Relaxed crystal structures

CaB2O4 (C2), relaxed in r2SCAN:
{"group": "C2", "cell": {"a": 10.665, "b": 4.432, "c": 7.517, "beta": 134.08}, "sites": [["Ca", "2a", 0, 0, 0], ["Ca", "2b", 0, 0.0133, 0.5], ["B", "4c", 0.1702, 0.4888, 0.8579], ["B", "4c", 0.1726, 0.5132, 0.4866], ["O", "4c", 0.0056, 0.3639, 0.2777], ["O", "4c", 0.1844, 0.6145, 0.6891], ["O", "4c", 0.1848, 0.7971, 0.3989], ["O", "4c", 0.2034, 0.7378, 0.0139]]}
